Relaxed structures from a DFT study of Re on Ru's site at the intrinsic stacking fault on (111) in Ru (Fm-3m)

They can include metastable forms, forms that only their symmetry keeps from distorting, and reference structures, such as a clean host or a free molecule. Many lattices were held, and may come from another functional. Learned potentials proposed many of the starting structures, and made any amorphous part.

A periodic cell with the fault and a point defect at one site (1 Re and 131 Ru atoms), relaxed in r2SCAN:
132
Lattice="8.0307 -4.6366 0 0 9.2731 0 0 0 23.9451" pbc="T T T"
Ru 4.016 -2.318 0.044
Ru 6.692 -2.318 0.044
Ru 0 0 0.044
Ru 2.677 0 0.044
Ru 5.354 0 0.044
Ru 1.338 2.319 0.044
Ru 4.016 2.318 0.044
Ru 6.692 2.318 0.044
Ru 0 4.637 0.044
Ru 2.677 4.637 0.044
Ru 5.354 4.636 0.044
Ru 1.338 6.955 0.044
Ru 5.354 -3.092 2.23
Ru 1.338 -0.772 2.228
Ru 4.014 -0.772 2.226
Ru 6.693 -0.772 2.23
Ru 0 1.545 2.228
Ru 2.676 1.545 2.228
Ru 5.354 1.545 2.23
Ru 1.338 3.862 2.226
Ru 4.015 3.864 2.23
Ru 6.694 3.865 2.226
Ru 0 6.182 2.23
Ru 2.677 6.182 2.23
Ru 6.692 -3.864 4.417
Ru 2.677 -1.546 4.417
Ru 5.355 -1.546 4.421
Ru 1.338 0.773 4.419
Ru 4.016 0.773 4.417
Ru 6.692 0.773 4.418
Ru 0 3.092 4.417
Ru 2.677 3.092 4.417
Ru 5.352 3.09 4.421
Ru 1.338 5.411 4.421
Ru 4.015 5.409 4.418
Ru 0 7.727 4.417
Ru 4.014 -2.318 6.59
Ru 6.688 -2.316 6.585
Ru 0.002 0.001 6.592
Ru 2.675 0.001 6.592
Ru 5.352 0.001 6.59
Ru 1.338 2.316 6.592
Ru 4.019 2.321 6.585
Ru 6.694 2.319 6.59
Ru 0 4.635 6.59
Ru 2.677 4.635 6.59
Ru 5.355 4.638 6.59
Ru 1.338 6.95 6.585
Ru 5.353 -3.09 8.801
Ru 8.027 -3.089 8.797
Ru 4.015 -0.772 8.795
Ru 6.691 -0.773 8.801
Ru 2.681 1.548 8.797
Ru 5.354 1.547 8.801
Ru 1.338 3.863 8.795
Ru 4.017 3.864 8.801
Ru 6.693 3.864 8.795
Ru 0.001 6.181 8.801
Ru 2.676 6.181 8.801
Ru 1.338 8.496 8.797
Ru 2.683 -1.547 10.962
Ru 5.353 -1.545 10.964
Re 1.338 0.773 10.964
Ru 4.019 0.768 10.962
Ru 6.692 0.773 10.963
Ru 0.002 3.097 10.962
Ru 2.675 3.097 10.962
Ru 5.354 3.091 10.964
Ru 8.025 3.09 10.962
Ru 1.338 5.409 10.964
Ru 4.015 5.409 10.963
Ru 6.688 5.404 10.962
Ru 5.355 -3.091 13.072
Ru 8.024 -3.087 13.071
Ru 4.016 -0.773 13.074
Ru 6.692 -0.774 13.072
Ru 2.683 1.549 13.071
Ru 5.353 1.546 13.072
Ru 1.338 3.864 13.074
Ru 4.015 3.863 13.072
Ru 6.692 3.863 13.074
Ru 0.001 6.183 13.072
Ru 2.676 6.183 13.072
Ru 1.338 8.493 13.071
Ru 2.68 -1.547 15.242
Ru 5.353 -1.545 15.233
Ru 1.338 0.773 15.221
Ru 4.018 0.771 15.242
Ru 6.692 0.773 15.234
Ru 0 3.094 15.242
Ru 2.677 3.094 15.242
Ru 5.355 3.092 15.233
Ru 8.028 3.089 15.242
Ru 1.338 5.408 15.233
Ru 4.015 5.409 15.234
Ru 6.69 5.408 15.242
Ru 4.015 -2.319 17.442
Ru 6.693 -2.319 17.443
Ru 0.002 0.001 17.443
Ru 2.675 0.001 17.443
Ru 5.354 0.001 17.442
Ru 1.338 2.316 17.443
Ru 4.014 2.318 17.443
Ru 6.693 2.318 17.442
Ru -0.001 4.636 17.442
Ru 2.678 4.636 17.442
Ru 5.354 4.637 17.442
Ru 1.338 6.956 17.443
Ru 5.354 -3.091 19.615
Ru 1.338 -0.773 19.615
Ru 4.015 -0.773 19.614
Ru 6.692 -0.773 19.615
Ru 0 1.546 19.615
Ru 2.677 1.546 19.615
Ru 5.354 1.546 19.615
Ru 1.338 3.864 19.614
Ru 4.016 3.864 19.615
Ru 6.692 3.864 19.614
Ru 0 6.182 19.615
Ru 2.677 6.182 19.615
Ru 6.693 -3.864 21.806
Ru 2.677 -1.545 21.806
Ru 5.354 -1.546 21.805
Ru 1.338 0.773 21.805
Ru 4.015 0.773 21.806
Ru 6.692 0.773 21.804
Ru 0 3.091 21.806
Ru 2.677 3.091 21.806
Ru 5.354 3.091 21.805
Ru 1.338 5.409 21.805
Ru 4.015 5.409 21.804
Ru 0 7.728 21.806

A periodic cell with the fault and a point defect at one site (1 Re and 131 Ru atoms), relaxed in r2SCAN:
132
Lattice="8.0307 -4.6366 0 0 9.2731 0 0 0 23.9451" pbc="T T T"
Ru 4.016 -2.318 0.045
Ru 6.692 -2.318 0.045
Ru 0.001 0.001 0.042
Ru 2.677 0 0.044
Ru 5.353 0.001 0.042
Ru 1.338 2.318 0.044
Ru 4.015 2.318 0.044
Ru 6.693 2.318 0.045
Ru 0 4.637 0.045
Ru 2.677 4.635 0.042
Ru 5.354 4.637 0.045
Ru 1.338 6.955 0.045
Ru 5.354 -3.091 2.228
Ru 1.338 -0.773 2.227
Ru 4.016 -0.773 2.227
Ru 6.693 -0.773 2.231
Ru 0 1.545 2.227
Ru 2.677 1.546 2.229
Ru 5.354 1.545 2.227
Ru 1.339 3.864 2.227
Ru 4.015 3.864 2.227
Ru 6.691 3.863 2.231
Ru 0 6.182 2.228
Ru 2.677 6.183 2.231
Ru 6.694 -3.863 4.419
Ru 5.352 -1.545 4.419
Ru 8.027 -1.543 4.413
Ru 1.339 0.773 4.417
Ru 4.015 0.773 4.417
Ru 6.691 0.774 4.419
Ru 2.677 3.091 4.417
Ru 5.358 3.093 4.413
Ru 1.338 5.408 4.419
Ru 4.016 5.408 4.419
Ru 0.002 7.728 4.419
Ru 2.677 7.723 4.413
Ru 6.692 -2.316 6.592
Ru -0.001 0 6.589
Ru 2.677 -0.001 6.59
Ru 5.354 0 6.589
Ru 8.029 -0.001 6.592
Ru 1.337 2.319 6.59
Ru 4.017 2.319 6.59
Ru 6.693 2.32 6.592
Ru 2.677 4.637 6.589
Ru 5.356 4.636 6.592
Ru 1.34 6.954 6.592
Ru 4.014 6.954 6.592
Ru 5.354 -3.091 8.798
Ru 8.029 -3.091 8.801
Ru 4.017 -0.774 8.801
Ru 6.692 -0.773 8.801
Re 2.677 1.546 8.793
Ru 5.356 1.545 8.801
Ru 1.338 3.866 8.801
Ru 4.016 3.866 8.801
Ru 6.693 3.864 8.801
Ru 0 6.182 8.798
Ru 2.677 6.182 8.801
Ru 1.337 8.499 8.801
Ru 6.692 -3.864 10.965
Ru 5.354 -1.546 10.965
Ru 8.029 -1.544 10.963
Ru 1.336 0.772 10.964
Ru 4.017 0.772 10.964
Ru 6.692 0.773 10.965
Ru 2.677 3.093 10.964
Ru 5.356 3.092 10.963
Ru 1.338 5.409 10.965
Ru 4.015 5.409 10.965
Ru 0 7.728 10.965
Ru 2.677 7.725 10.963
Ru 5.354 -3.091 13.072
Ru 8.029 -3.089 13.074
Ru 4.015 -0.775 13.074
Ru 6.692 -0.772 13.072
Ru 2.677 1.546 13.068
Ru 5.356 1.548 13.074
Ru 1.336 3.864 13.074
Ru 4.018 3.864 13.074
Ru 6.693 3.864 13.072
Ru 0 6.182 13.072
Ru 2.677 6.181 13.072
Ru 1.339 8.498 13.074
Ru 6.693 -3.864 15.236
Ru 2.677 -1.546 15.234
Ru 5.354 -1.545 15.236
Ru 1.338 0.772 15.234
Ru 4.016 0.772 15.234
Ru 6.692 0.773 15.236
Ru 0 3.091 15.234
Ru 2.677 3.092 15.234
Ru 5.354 3.091 15.234
Ru 1.339 5.409 15.236
Ru 4.015 5.409 15.236
Ru 0 7.728 15.236
Ru 4.015 -2.319 17.442
Ru 6.692 -2.318 17.442
Ru 0.001 0 17.441
Ru 2.677 0 17.44
Ru 5.353 0 17.441
Ru 1.339 2.318 17.44
Ru 4.015 2.318 17.44
Ru 6.693 2.318 17.442
Ru 0 4.637 17.442
Ru 2.677 4.636 17.441
Ru 5.354 4.637 17.442
Ru 1.338 6.954 17.442
Ru 5.354 -3.091 19.614
Ru 1.339 -0.773 19.615
Ru 4.015 -0.773 19.615
Ru 6.692 -0.773 19.614
Ru 0 1.546 19.615
Ru 2.677 1.546 19.613
Ru 5.354 1.546 19.615
Ru 1.339 3.864 19.615
Ru 4.015 3.864 19.615
Ru 6.692 3.864 19.614
Ru 0 6.182 19.614
Ru 2.677 6.182 19.614
Ru 6.692 -3.864 21.805
Ru 2.677 -1.546 21.805
Ru 5.354 -1.546 21.805
Ru 1.338 0.773 21.805
Ru 4.016 0.773 21.805
Ru 6.693 0.773 21.805
Ru 0 3.091 21.805
Ru 2.677 3.091 21.805
Ru 5.354 3.091 21.805
Ru 1.338 5.41 21.805
Ru 4.016 5.41 21.805
Ru 0 7.727 21.805

A periodic cell with the fault and a point defect at one site (1 Re and 131 Ru atoms), relaxed in r2SCAN:
132
Lattice="8.0307 -4.6366 0 0 9.2731 0 0 0 23.9451" pbc="T T T"
Ru 4.016 -2.319 0.046
Ru 6.693 -2.318 0.042
Ru 0 0 0.043
Ru 2.677 -0.001 0.042
Ru 5.354 0 0.044
Ru 1.338 2.319 0.042
Ru 4.014 2.318 0.046
Ru 6.691 2.318 0.042
Ru 0 4.638 0.046
Ru 2.677 4.637 0.044
Ru 5.353 4.636 0.042
Ru 1.339 6.955 0.042
Ru 5.35 -3.089 2.224
Ru 1.339 -0.773 2.225
Ru 4.014 -0.771 2.228
Ru 6.692 -0.775 2.228
Ru 0 1.546 2.225
Ru 2.681 1.548 2.224
Ru 5.356 1.546 2.228
Ru 1.339 3.862 2.228
Ru 4.017 3.865 2.228
Ru 6.692 3.864 2.225
Ru 0 6.178 2.224
Ru 2.675 6.183 2.228
Ru 6.692 -3.864 4.416
Ru 2.677 -1.546 4.418
Ru 5.352 -1.545 4.419
Ru 1.339 0.773 4.416
Ru 4.017 0.774 4.419
Ru 6.692 0.771 4.419
Ru 0 3.092 4.418
Ru 2.679 3.092 4.419
Ru 5.353 3.091 4.418
Ru 1.338 5.407 4.419
Ru 4.014 5.411 4.419
Ru 0 7.727 4.416
Ru 4.016 -2.318 6.592
Ru 6.693 -2.317 6.593
Re 0 0 6.591
Ru 2.677 -0.001 6.593
Ru 5.354 0 6.593
Ru 1.337 2.319 6.593
Ru 4.015 2.318 6.592
Ru 6.691 2.319 6.593
Ru 0 4.637 6.592
Ru 2.677 4.637 6.593
Ru 5.354 4.635 6.593
Ru 1.34 6.955 6.593
Ru 5.352 -3.09 8.804
Ru 1.338 -0.772 8.804
Ru 4.016 -0.774 8.802
Ru 6.693 -0.772 8.802
Ru 0 1.545 8.804
Ru 2.678 1.546 8.804
Ru 5.353 1.546 8.802
Ru 1.338 3.865 8.802
Ru 4.015 3.863 8.802
Ru 6.693 3.864 8.804
Ru 0 6.18 8.804
Ru 2.678 6.182 8.802
Ru 6.691 -3.863 10.967
Ru 2.678 -1.546 10.968
Ru 5.355 -1.545 10.964
Ru 1.34 0.773 10.967
Ru 4.015 0.772 10.964
Ru 6.692 0.773 10.964
Ru 0 3.092 10.968
Ru 2.676 3.091 10.964
Ru 5.353 3.09 10.968
Ru 1.339 5.41 10.964
Ru 4.016 5.408 10.964
Ru 0 7.726 10.967
Ru 5.354 -3.091 13.072
Ru 1.338 -0.772 13.073
Ru 4.016 -0.773 13.071
Ru 6.692 -0.772 13.071
Ru 0 1.545 13.073
Ru 2.676 1.545 13.072
Ru 5.353 1.545 13.071
Ru 1.339 3.864 13.071
Ru 4.015 3.864 13.071
Ru 6.693 3.864 13.073
Ru 0 6.183 13.072
Ru 2.677 6.181 13.071
Ru 6.692 -3.864 15.234
Ru 2.677 -1.546 15.234
Ru 5.354 -1.546 15.234
Ru 1.339 0.773 15.234
Ru 4.015 0.773 15.234
Ru 6.693 0.773 15.234
Ru 0 3.091 15.234
Ru 2.677 3.09 15.234
Ru 5.354 3.091 15.234
Ru 1.338 5.41 15.234
Ru 4.016 5.41 15.234
Ru 0 7.727 15.234
Ru 4.016 -2.318 17.441
Ru 6.692 -2.318 17.441
Ru 0 0 17.441
Ru 2.677 0 17.441
Ru 5.354 0 17.441
Ru 1.338 2.319 17.441
Ru 4.015 2.318 17.441
Ru 6.692 2.318 17.441
Ru 0 4.637 17.441
Ru 2.677 4.637 17.441
Ru 5.354 4.636 17.441
Ru 1.339 6.955 17.441
Ru 5.354 -3.091 19.613
Ru 1.339 -0.773 19.614
Ru 4.016 -0.773 19.614
Ru 6.692 -0.772 19.614
Ru 0 1.546 19.614
Ru 2.677 1.546 19.613
Ru 5.354 1.545 19.614
Ru 1.338 3.864 19.614
Ru 4.015 3.864 19.614
Ru 6.692 3.864 19.614
Ru 0 6.182 19.613
Ru 2.677 6.182 19.614
Ru 6.692 -3.864 21.803
Ru 2.676 -1.545 21.803
Ru 5.354 -1.545 21.805
Ru 1.338 0.773 21.803
Ru 4.015 0.773 21.805
Ru 6.692 0.773 21.805
Ru 0 3.09 21.803
Ru 2.677 3.091 21.805
Ru 5.354 3.091 21.803
Ru 1.339 5.409 21.805
Ru 4.015 5.409 21.805
Ru 0 7.728 21.803

A periodic cell with the fault and a point defect at one site (1 Re and 131 Ru atoms), relaxed in r2SCAN:
132
Lattice="8.0307 -4.6366 0 0 9.2731 0 0 0 23.9451" pbc="T T T"
Ru 6.691 -2.317 0.043
Ru -0.001 0 0.042
Ru 2.677 0 0.041
Ru 5.354 0 0.042
Ru 8.029 0.001 0.043
Ru 1.339 2.318 0.041
Ru 4.015 2.318 0.041
Ru 6.694 2.32 0.043
Ru 2.677 4.637 0.042
Ru 5.356 4.637 0.043
Ru 1.339 6.953 0.043
Ru 4.015 6.953 0.043
Ru 5.354 -3.091 2.229
Ru 8.03 -3.092 2.23
Ru 4.016 -0.773 2.23
Ru 6.692 -0.773 2.23
Re 2.677 1.546 2.229
Ru 5.355 1.545 2.23
Ru 1.338 3.865 2.23
Ru 4.015 3.865 2.23
Ru 6.692 3.864 2.23
Ru 0 6.182 2.229
Ru 2.677 6.182 2.23
Ru 1.338 8.5 2.23
Ru 5.356 -1.546 4.422
Ru 8.03 -1.545 4.423
Ru 1.339 0.773 4.423
Ru 4.015 0.773 4.423
Ru 6.694 0.771 4.422
Ru 2.677 3.091 4.423
Ru 5.355 3.092 4.423
Ru 8.029 3.091 4.422
Ru 1.339 5.411 4.422
Ru 4.015 5.411 4.422
Ru 6.691 5.408 4.422
Ru 2.677 7.726 4.423
Ru 4.016 -2.317 6.595
Ru 6.693 -2.32 6.595
Ru 2.677 0.001 6.598
Ru 5.358 -0.003 6.6
Ru 1.339 2.318 6.598
Ru 4.015 2.318 6.598
Ru 6.691 2.317 6.595
Ru 0.002 4.636 6.595
Ru 2.677 4.642 6.6
Ru 5.352 4.636 6.595
Ru 8.026 4.634 6.6
Ru 1.338 6.956 6.595
Ru 5.354 -3.091 8.803
Ru 1.339 -0.774 8.804
Ru 4.015 -0.774 8.804
Ru 6.69 -0.772 8.8
Ru -0.001 1.546 8.804
Ru 2.677 1.546 8.802
Ru 5.354 1.546 8.804
Ru 1.338 3.864 8.804
Ru 4.016 3.864 8.804
Ru 6.694 3.865 8.8
Ru 0 6.182 8.803
Ru 2.677 6.18 8.8
Ru 6.692 -3.864 10.963
Ru 2.677 -1.545 10.966
Ru 5.354 -1.546 10.963
Ru 1.339 0.773 10.965
Ru 4.015 0.773 10.965
Ru 6.692 0.773 10.963
Ru 0.001 3.091 10.966
Ru 2.677 3.091 10.965
Ru 5.353 3.091 10.966
Ru 1.338 5.409 10.963
Ru 4.016 5.409 10.963
Ru 0 7.727 10.963
Ru 5.354 -3.091 13.071
Ru 1.338 -0.773 13.071
Ru 4.016 -0.773 13.071
Ru 6.692 -0.773 13.071
Ru 0 1.545 13.071
Ru 2.677 1.546 13.072
Ru 5.354 1.545 13.071
Ru 1.339 3.864 13.071
Ru 4.015 3.864 13.071
Ru 6.693 3.864 13.071
Ru 0 6.182 13.071
Ru 2.677 6.182 13.071
Ru 6.692 -3.864 15.232
Ru 2.677 -1.546 15.232
Ru 5.354 -1.546 15.232
Ru 1.338 0.773 15.233
Ru 4.016 0.773 15.233
Ru 6.693 0.773 15.232
Ru 0 3.091 15.232
Ru 2.677 3.092 15.233
Ru 5.354 3.091 15.232
Ru 1.338 5.409 15.232
Ru 4.016 5.409 15.232
Ru 0 7.727 15.232
Ru 4.015 -2.318 17.44
Ru 6.692 -2.318 17.44
Ru 0.001 0 17.437
Ru 2.677 0 17.438
Ru 5.353 0 17.437
Ru 1.338 2.318 17.438
Ru 4.015 2.318 17.438
Ru 6.692 2.318 17.44
Ru 0 4.637 17.44
Ru 2.677 4.636 17.437
Ru 5.354 4.637 17.44
Ru 1.338 6.955 17.44
Ru 5.354 -3.091 19.612
Ru 1.337 -0.773 19.611
Ru 4.017 -0.773 19.611
Ru 6.694 -0.774 19.616
Ru -0.001 1.544 19.611
Ru 2.677 1.546 19.612
Ru 5.354 1.544 19.611
Ru 1.339 3.865 19.611
Ru 4.015 3.865 19.611
Ru 6.691 3.863 19.616
Ru 0 6.182 19.612
Ru 2.677 6.184 19.616
Ru 6.693 -3.862 21.802
Ru 5.352 -1.545 21.802
Ru 8.027 -1.543 21.797
Ru 1.339 0.773 21.8
Ru 4.015 0.773 21.8
Ru 6.691 0.774 21.802
Ru 2.677 3.09 21.8
Ru 5.358 3.093 21.797
Ru 1.338 5.408 21.802
Ru 4.016 5.408 21.802
Ru 0.002 7.728 21.802
Ru 2.677 7.723 21.797

A periodic cell with the fault and a point defect at one site (1 Re and 131 Ru atoms), relaxed in r2SCAN:
132
Lattice="8.0307 -4.6366 0 0 9.2731 0 0 0 23.9451" pbc="T T T"
Ru 4.015 -2.318 0.044
Ru 6.692 -2.318 0.044
Re 0 0 0.044
Ru 2.677 0 0.044
Ru 5.354 0 0.044
Ru 1.339 2.319 0.044
Ru 4.015 2.318 0.044
Ru 6.692 2.318 0.044
Ru 0 4.637 0.044
Ru 2.677 4.637 0.044
Ru 5.353 4.637 0.044
Ru 1.339 6.954 0.044
Ru 5.353 -3.091 2.231
Ru 1.339 -0.773 2.233
Ru 4.017 -0.774 2.23
Ru 6.692 -0.77 2.23
Ru 0 1.546 2.233
Ru 2.677 1.546 2.231
Ru 5.352 1.545 2.23
Ru 1.338 3.866 2.23
Ru 4.013 3.862 2.23
Ru 6.692 3.863 2.233
Ru 0 6.182 2.231
Ru 2.679 6.181 2.23
Ru 6.693 -3.864 4.424
Ru 2.681 -1.548 4.427
Ru 5.356 -1.546 4.421
Ru 1.338 0.772 4.424
Ru 4.014 0.771 4.421
Ru 6.691 0.775 4.421
Ru 0 3.096 4.427
Ru 2.675 3.091 4.421
Ru 5.35 3.089 4.427
Ru 1.339 5.411 4.421
Ru 4.017 5.408 4.421
Ru 0 7.728 4.424
Ru 4.015 -2.318 6.591
Ru 6.691 -2.318 6.596
Ru 0 0 6.594
Ru 2.678 0.001 6.596
Ru 5.354 0 6.595
Ru 1.34 2.318 6.596
Ru 4.016 2.319 6.591
Ru 6.693 2.317 6.596
Ru 0 4.636 6.591
Ru 2.677 4.637 6.595
Ru 5.353 4.638 6.596
Ru 1.338 6.954 6.596
Ru 5.355 -3.092 8.804
Ru 1.338 -0.773 8.802
Ru 4.015 -0.772 8.8
Ru 6.692 -0.773 8.8
Ru 0 1.546 8.802
Ru 2.676 1.545 8.804
Ru 5.354 1.545 8.8
Ru 1.339 3.864 8.8
Ru 4.015 3.864 8.8
Ru 6.692 3.864 8.802
Ru 0 6.184 8.804
Ru 2.677 6.182 8.8
Ru 6.692 -3.864 10.964
Ru 2.677 -1.546 10.964
Ru 5.354 -1.545 10.963
Ru 1.339 0.773 10.964
Ru 4.016 0.773 10.963
Ru 6.692 0.772 10.963
Ru 0 3.091 10.964
Ru 2.677 3.091 10.963
Ru 5.353 3.091 10.964
Ru 1.339 5.409 10.963
Ru 4.015 5.409 10.963
Ru 0 7.727 10.964
Ru 5.353 -3.091 13.07
Ru 1.339 -0.773 13.07
Ru 4.016 -0.773 13.071
Ru 6.692 -0.772 13.071
Ru 0 1.546 13.07
Ru 2.677 1.546 13.07
Ru 5.354 1.545 13.071
Ru 1.339 3.864 13.071
Ru 4.015 3.864 13.071
Ru 6.692 3.864 13.07
Ru 0 6.182 13.07
Ru 2.677 6.182 13.071
Ru 6.692 -3.864 15.232
Ru 2.676 -1.545 15.23
Ru 5.354 -1.545 15.233
Ru 1.338 0.773 15.232
Ru 4.015 0.772 15.233
Ru 6.692 0.773 15.233
Ru 0 3.089 15.23
Ru 2.677 3.091 15.233
Ru 5.355 3.092 15.23
Ru 1.339 5.409 15.233
Ru 4.015 5.409 15.233
Ru 0 7.728 15.232
Ru 4.016 -2.319 17.443
Ru 6.693 -2.317 17.438
Ru 0 0 17.439
Ru 2.678 -0.001 17.438
Ru 5.354 0 17.439
Ru 1.338 2.319 17.438
Ru 4.015 2.318 17.443
Ru 6.691 2.318 17.438
Ru 0 4.637 17.443
Ru 2.677 4.637 17.439
Ru 5.353 4.636 17.438
Ru 1.34 6.955 17.438
Ru 5.35 -3.089 19.607
Ru 1.338 -0.772 19.61
Ru 4.014 -0.771 19.612
Ru 6.691 -0.775 19.612
Ru 0 1.545 19.61
Ru 2.681 1.548 19.607
Ru 5.356 1.546 19.612
Ru 1.339 3.862 19.612
Ru 4.017 3.866 19.612
Ru 6.693 3.864 19.61
Ru 0 6.177 19.607
Ru 2.675 6.182 19.612
Ru 6.692 -3.863 21.801
Ru 2.677 -1.546 21.803
Ru 5.352 -1.545 21.803
Ru 1.339 0.773 21.801
Ru 4.017 0.774 21.803
Ru 6.692 0.77 21.803
Ru 0 3.091 21.803
Ru 2.679 3.092 21.803
Ru 5.353 3.091 21.803
Ru 1.338 5.407 21.803
Ru 4.013 5.411 21.803
Ru 0 7.727 21.801
